Relaxed crystal structures

NdP3O9·3H2O (P-6), relaxed in r2SCAN+rVV10:
{"group": "P-6", "cell": {"a": 6.565, "c": 6.113}, "sites": [["Nd", "1a", 0, 0, 0], ["H", "6l", 0.0397, 0.4949, 0.1249], ["P", "3k", 0.3833, 0.2812, 0.5], ["O", "3j", 0.0268, 0.3981, 0], ["O", "3k", 0.4715, 0.0947, 0.5], ["O", "6l", 0.2629, 0.2654, 0.2898]]}

Nd(OH)3 (P63/m), relaxed in r2SCAN+rVV10:
{"group": "P6_3/m", "cell": {"a": 6.402, "c": 3.717}, "sites": [["Nd", "2c", "1/3", "2/3", 0.25], ["O", "6h", 0.3906, 0.3088, 0.25], ["H", "6h", 0.2733, 0.1391, 0.25]]}

NdO(OH) (P21), relaxed in r2SCAN+rVV10:
{"group": "P2_1", "cell": {"a": 6.235, "b": 3.817, "c": 4.374, "beta": 107.71}, "sites": [["Nd", "2a", 0.1925, 0.25, 0.3312], ["O", "2a", 0.0403, 0.2482, 0.7609], ["O", "2a", 0.5562, 0.2384, 0.7637], ["H", "2a", 0.5537, 0.3295, 0.9691]]}

Nd(OH)3·H2O (P21/m), relaxed in r2SCAN+rVV10:
{"group": "P2_1/m", "cell": {"a": 5.957, "b": 4.085, "c": 7.529, "beta": 101.68}, "sites": [["Nd", "2e", 0.791, 0.25, 0.1211], ["O", "2e", 0.9779, 0.25, 0.8514], ["O", "2e", 0.3796, 0.25, 0.0667], ["O", "2e", 0.1668, 0.25, 0.3804], ["O", "2e", 0.697, 0.25, 0.4156], ["H", "2e", 0.8584, 0.25, 0.744], ["H", "2e", 0.3126, 0.25, 0.1743], ["H", "2e", 0.5338, 0.25, 0.4127], ["H", "4f", 0.208, 0.4451, 0.4633]]}

Nd(OH)3·H2O (P21/m), relaxed in r2SCAN:
{"group": "P2_1/m", "cell": {"a": 6.005, "b": 4.091, "c": 7.606, "beta": 102.05}, "sites": [["Nd", "2e", 0.7913, 0.25, 0.1204], ["O", "2e", 0.9786, 0.25, 0.8535], ["O", "2e", 0.3813, 0.25, 0.0659], ["O", "2e", 0.172, 0.25, 0.379], ["O", "2e", 0.7022, 0.25, 0.4127], ["H", "2e", 0.8605, 0.25, 0.7465], ["H", "2e", 0.3157, 0.25, 0.1724], ["H", "2e", 0.5402, 0.25, 0.4087], ["H", "4f", 0.2088, 0.4438, 0.4621]]}

Nd(OH)3·2H2O (Pnma), relaxed in r2SCAN+rVV10:
{"group": "Pnma", "cell": {"a": 19.079, "b": 4.11, "c": 5.894}, "sites": [["Nd", "4c", 0.0471, 0.25, 0.7623], ["O", "4c", 0.943, 0.25, 0.0108], ["O", "4c", 0.0252, 0.25, 0.3618], ["O", "4c", 0.1471, 0.25, 0.0527], ["O", "4c", 0.1589, 0.25, 0.564], ["O", "4c", 0.2153, 0.75, 0.176], ["H", "4c", 0.9009, 0.25, 0.9198], ["H", "4c", 0.066, 0.25, 0.2631], ["H", "8d", 0.1776, 0.4481, 0.0888], ["H", "4c", 0.1602, 0.25, 0.3999], ["H", "4c", 0.2116, 0.25, 0.6186], ["H", "4c", 0.2132, 0.75, 0.3396]]}

Nd(OH)3·H2O (Pnma), relaxed in r2SCAN+rVV10:
{"group": "Pnma", "cell": {"a": 30.453, "b": 3.884, "c": 6.09}, "sites": [["Nd", "4c", 0.0599, 0.75, 0.9812], ["Nd", "4c", 0.1219, 0.25, 0.4857], ["O", "4c", 0.0163, 0.25, 0.1521], ["O", "4c", 0.0525, 0.25, 0.707], ["O", "4c", 0.0761, 0.75, 0.3682], ["O", "4c", 0.1232, 0.75, 0.7246], ["O", "4c", 0.1096, 0.25, 0.0882], ["O", "4c", 0.1845, 0.25, 0.7731], ["O", "4c", 0.1918, 0.25, 0.2982], ["O", "4c", 0.2307, 0.75, 0.914], ["H", "4c", 0.0256, 0.25, 0.3034], ["H", "4c", 0.0213, 0.25, 0.6834], ["H", "4c", 0.0549, 0.75, 0.4853], ["H", "4c", 0.1489, 0.75, 0.8168], ["H", "4c", 0.1349, 0.25, 0.9913], ["H", "8d", 0.2039, 0.4537, 0.8171], ["H", "4c", 0.1935, 0.25, 0.1399], ["H", "4c", 0.2252, 0.25, 0.356], ["H", "4c", 0.2295, 0.75, 0.0722]]}

Nd(OH)3·H2O (Pnma), relaxed in PBEsol:
{"group": "Pnma", "cell": {"a": 30.645, "b": 3.867, "c": 6.063}, "sites": [["Nd", "4c", 0.0595, 0.75, 0.9817], ["Nd", "4c", 0.1209, 0.25, 0.4859], ["O", "4c", 0.016, 0.25, 0.1518], ["O", "4c", 0.0524, 0.25, 0.7072], ["O", "4c", 0.0757, 0.75, 0.3684], ["O", "4c", 0.122, 0.75, 0.7233], ["O", "4c", 0.1086, 0.25, 0.0894], ["O", "4c", 0.1827, 0.25, 0.7921], ["O", "4c", 0.1902, 0.25, 0.2988], ["O", "4c", 0.2314, 0.75, 0.8987], ["H", "4c", 0.026, 0.25, 0.3044], ["H", "4c", 0.0208, 0.25, 0.6893], ["H", "4c", 0.0547, 0.75, 0.4893], ["H", "4c", 0.1481, 0.75, 0.8155], ["H", "4c", 0.134, 0.25, 0.9894], ["H", "8d", 0.2035, 0.4586, 0.824], ["H", "4c", 0.1893, 0.25, 0.1372], ["H", "4c", 0.2243, 0.25, 0.3461], ["H", "4c", 0.2306, 0.75, 0.0595]]}

Nd2(OH)6·3H2O (Pmn21), relaxed in r2SCAN+rVV10:
{"group": "Pmn2_1", "cell": {"a": 4.089, "b": 17.014, "c": 5.91}, "sites": [["Nd", "2a", 0, 0.2725, 0.7623], ["Nd", "2a", 0, 0.8344, 0.74], ["O", "2a", 0, 0.247, 0.3615], ["O", "2a", 0, 0.3847, 0.052], ["O", "2a", 0, 0.3972, 0.5629], ["O", "2a", 0, 0.5378, 0.6754], ["O", "2a", 0, 0.7169, 0.4891], ["O", "2a", 0, 0.1544, 0.0119], ["O", "2a", 0, 0.808, 0.1382], ["O", "2a", 0, 0.9464, 0.4169], ["O", "2a", 0, 0.9607, 0.9219], ["H", "2a", 0, 0.2926, 0.2625], ["H", "4b", 0.1986, 0.4191, 0.0881], ["H", "2a", 0, 0.3985, 0.3992], ["H", "2a", 0, 0.4564, 0.6175], ["H", "2a", 0, 0.54, 0.8385], ["H", "2a", 0, 0.6701, 0.5812], ["H", "2a", 0, 0.1079, 0.9189], ["H", "2a", 0, 0.8545, 0.2336], ["H", "4b", 0.1949, 0.9834, 0.4168], ["H", "2a", 0, 0.9539, 0.0851]]}

Nd(OH)3·2H2O (Pnma), relaxed in r2SCAN+rVV10:
{"group": "Pnma", "cell": {"a": 18.192, "b": 3.837, "c": 6.142}, "sites": [["Nd", "4c", 0.0489, 0.25, 0.7545], ["O", "4c", 0.0567, 0.75, 0.0064], ["O", "4c", 0.0319, 0.25, 0.364], ["O", "4c", 0.1756, 0.25, 0.9436], ["O", "4c", 0.134, 0.75, 0.5969], ["O", "4c", 0.1894, 0.75, 0.2221], ["H", "4c", 0.1011, 0.75, 0.093], ["H", "4c", 0.0768, 0.25, 0.2808], ["H", "8d", 0.1841, 0.4527, 0.0478], ["H", "4c", 0.1545, 0.75, 0.4349], ["H", "4c", 0.1776, 0.75, 0.6869], ["H", "4c", 0.2399, 0.75, 0.2762]]}

Nd3(OH)9·4H2O (Pm), relaxed in r2SCAN+rVV10:
{"group": "Pm", "cell": {"a": 5.924, "b": 4.088, "c": 24.438, "beta": 86.38}, "sites": [["Nd", "1a", 0.7136, 0, 0.1901], ["Nd", "1b", 0.2111, 0.5, 0.1157], ["Nd", "1b", 0.1298, 0.5, 0.5075], ["Nd", "1a", 0.5885, 0, 0.5813], ["Nd", "1b", 0.312, 0.5, 0.8103], ["Nd", "1a", 0.7719, 0, 0.8846], ["O", "1a", 0.3178, 0, 0.1725], ["O", "1a", 0.9833, 0, 0.2682], ["O", "1a", 0.4927, 0, 0.2772], ["O", "1b", 0.0942, 0.5, 0.3221], ["O", "1b", 0.938, 0.5, 0.1974], ["O", "1a", 0.9853, 0, 0.1079], ["O", "1b", 0.6039, 0.5, 0.134], ["O", "1b", 0.9071, 0.5, 0.0375], ["O", "1b", 0.4147, 0.5, 0.0276], ["O", "1b", 0.7254, 0.5, 0.5245], ["O", "1b", 0.4412, 0.5, 0.4292], ["O", "1b", 0.9556, 0.5, 0.4202], ["O", "1a", 0.5799, 0, 0.3753], ["O", "1a", 0.3567, 0, 0.4997], ["O", "1b", 0.3591, 0.5, 0.5893], ["O", "1a", 0.9912, 0, 0.5644], ["O", "1a", 0.2598, 0, 0.6597], ["O", "1a", 0.7373, 0, 0.6702], ["O", "1a", 0.5404, 0, 0.8023], ["O", "1b", 0.9084, 0.5, 0.8276], ["O", "1b", 0.6399, 0.5, 0.732], ["O", "1b", 0.1622, 0.5, 0.7216], ["O", "1b", 0.5445, 0.5, 0.8928], ["O", "1a", 0.1746, 0, 0.8664], ["O", "1a", 0.4262, 0, 0.9627], ["O", "1a", 0.9291, 0, 0.9727], ["H", "1a", 0.2105, 0, 0.2043], ["H", "2c", 0.014, 0.1985, 0.2922], ["H", "1a", 0.3292, 0, 0.2782], ["H", "1a", 0.5368, 0, 0.3185], ["H", "1b", 0.2574, 0.5, 0.3206], ["H", "1b", 0.0214, 0.5, 0.2301], ["H", "1a", 0.9013, 0, 0.0754], ["H", "1b", 0.7077, 0.5, 0.1015], ["H", "2c", 0.9137, 0.3052, 0.0117], ["H", "1b", 0.5763, 0.5, 0.0323], ["H", "1b", 0.6349, 0.5, 0.4927], ["H", "2c", 0.4843, 0.3016, 0.4053], ["H", "1b", 0.7927, 0.5, 0.419], ["H", "1b", 0.0215, 0.5, 0.3789], ["H", "1a", 0.7422, 0, 0.3768], ["H", "1a", 0.4562, 0, 0.4669], ["H", "1b", 0.2578, 0.5, 0.6217], ["H", "1a", 0.0771, 0, 0.597], ["H", "2c", 0.2347, 0.1952, 0.6849], ["H", "1a", 0.9009, 0, 0.6692], ["H", "1a", 0.643, 0, 0.7702], ["H", "1b", 0.8223, 0.5, 0.795], ["H", "2c", 0.6649, 0.3046, 0.7069], ["H", "1b", 0.9985, 0.5, 0.7226], ["H", "1b", 0.4434, 0.5, 0.9252], ["H", "1a", 0.2613, 0, 0.8989], ["H", "2c", 0.4194, 0.1949, 0.9885], ["H", "1a", 0.0932, 0, 0.968]]}

Nd3(OH)9·4H2O (P21/m), relaxed in r2SCAN+rVV10:
{"group": "P2_1/m", "cell": {"a": 6.213, "b": 3.798, "c": 23.84, "beta": 97.32}, "sites": [["Nd", "2e", 0.7724, 0.25, 0.0374], ["Nd", "2e", 0.9546, 0.25, 0.4222], ["Nd", "2e", 0.4196, 0.75, 0.345], ["O", "2e", 0.0269, 0.75, 0.0435], ["O", "2e", 0.3772, 0.25, 0.0248], ["O", "2e", 0.0089, 0.25, 0.1354], ["O", "2e", 0.6475, 0.75, 0.1031], ["O", "2e", 0.2951, 0.75, 0.1446], ["O", "2e", 0.1417, 0.75, 0.4797], ["O", "2e", 0.6893, 0.75, 0.4306], ["O", "2e", 0.3359, 0.25, 0.4065], ["O", "2e", 0.6692, 0.25, 0.3416], ["O", "2e", 0.0379, 0.75, 0.3572], ["O", "2e", 0.5647, 0.75, 0.2485], ["O", "2e", 0.2342, 0.25, 0.279], ["O", "2e", 0.8398, 0.25, 0.2394], ["H", "2e", 0.1293, 0.75, 0.0776], ["H", "2e", 0.3123, 0.25, 0.0594], ["H", "4f", 0.1157, 0.4536, 0.1414], ["H", "2e", 0.4934, 0.75, 0.1182], ["H", "2e", 0.7508, 0.75, 0.1371], ["H", "2e", 0.3679, 0.75, 0.1834], ["H", "2e", 0.2848, 0.75, 0.4682], ["H", "2e", 0.6807, 0.75, 0.4707], ["H", "2e", 0.464, 0.25, 0.4339], ["H", "2e", 0.7425, 0.25, 0.3081], ["H", "2e", 0.9421, 0.75, 0.322], ["H", "4f", 0.6659, 0.9543, 0.2428], ["H", "2e", 0.0648, 0.25, 0.2648], ["H", "2e", 0.3021, 0.25, 0.2447], ["H", "2e", 0.8733, 0.25, 0.2005]]}

Nd3(OH)9·4H2O (Pm), relaxed in r2SCAN+rVV10:
{"group": "Pm", "cell": {"a": 6.3, "b": 3.724, "c": 12.012, "beta": 86.35}, "sites": [["Nd", "1b", 0.962, 0.5, 0.1522], ["Nd", "1a", 0.4407, 0, 0.3061], ["Nd", "1a", 0.003, 0, 0.8416], ["O", "1a", 0.131, 0, 0.0324], ["O", "1b", 0.8426, 0.5, 0.9573], ["O", "1a", 0.6947, 0, 0.1352], ["O", "1b", 0.3459, 0.5, 0.1802], ["O", "1b", 0.7013, 0.5, 0.3126], ["O", "1a", 0.0614, 0, 0.277], ["O", "1a", 0.6107, 0, 0.5101], ["O", "1b", 0.2872, 0.5, 0.4288], ["O", "1b", 0.9133, 0.5, 0.5141], ["O", "1b", 0.28, 0.5, 0.8562], ["O", "1a", 0.5837, 0, 0.8365], ["O", "1a", 0.2376, 0, 0.6551], ["O", "1b", 0.8915, 0.5, 0.7241], ["H", "1a", 0.2767, 0, 0.0523], ["H", "1b", 0.6926, 0.5, 0.947], ["H", "1a", 0.666, 0, 0.0574], ["H", "1b", 0.468, 0.5, 0.1278], ["H", "1b", 0.7803, 0.5, 0.3789], ["H", "1a", 0.9737, 0, 0.3455], ["H", "2c", 0.7134, 0.2012, 0.5136], ["H", "1b", 0.0675, 0.5, 0.4757], ["H", "1b", 0.3647, 0.5, 0.4954], ["H", "1b", 0.9238, 0.5, 0.5992], ["H", "1b", 0.2698, 0.5, 0.937], ["H", "2c", 0.4819, 0.2059, 0.8379], ["H", "1a", 0.3842, 0, 0.6235], ["H", "1a", 0.1527, 0, 0.5909], ["H", "1b", 0.7382, 0.5, 0.7304]]}
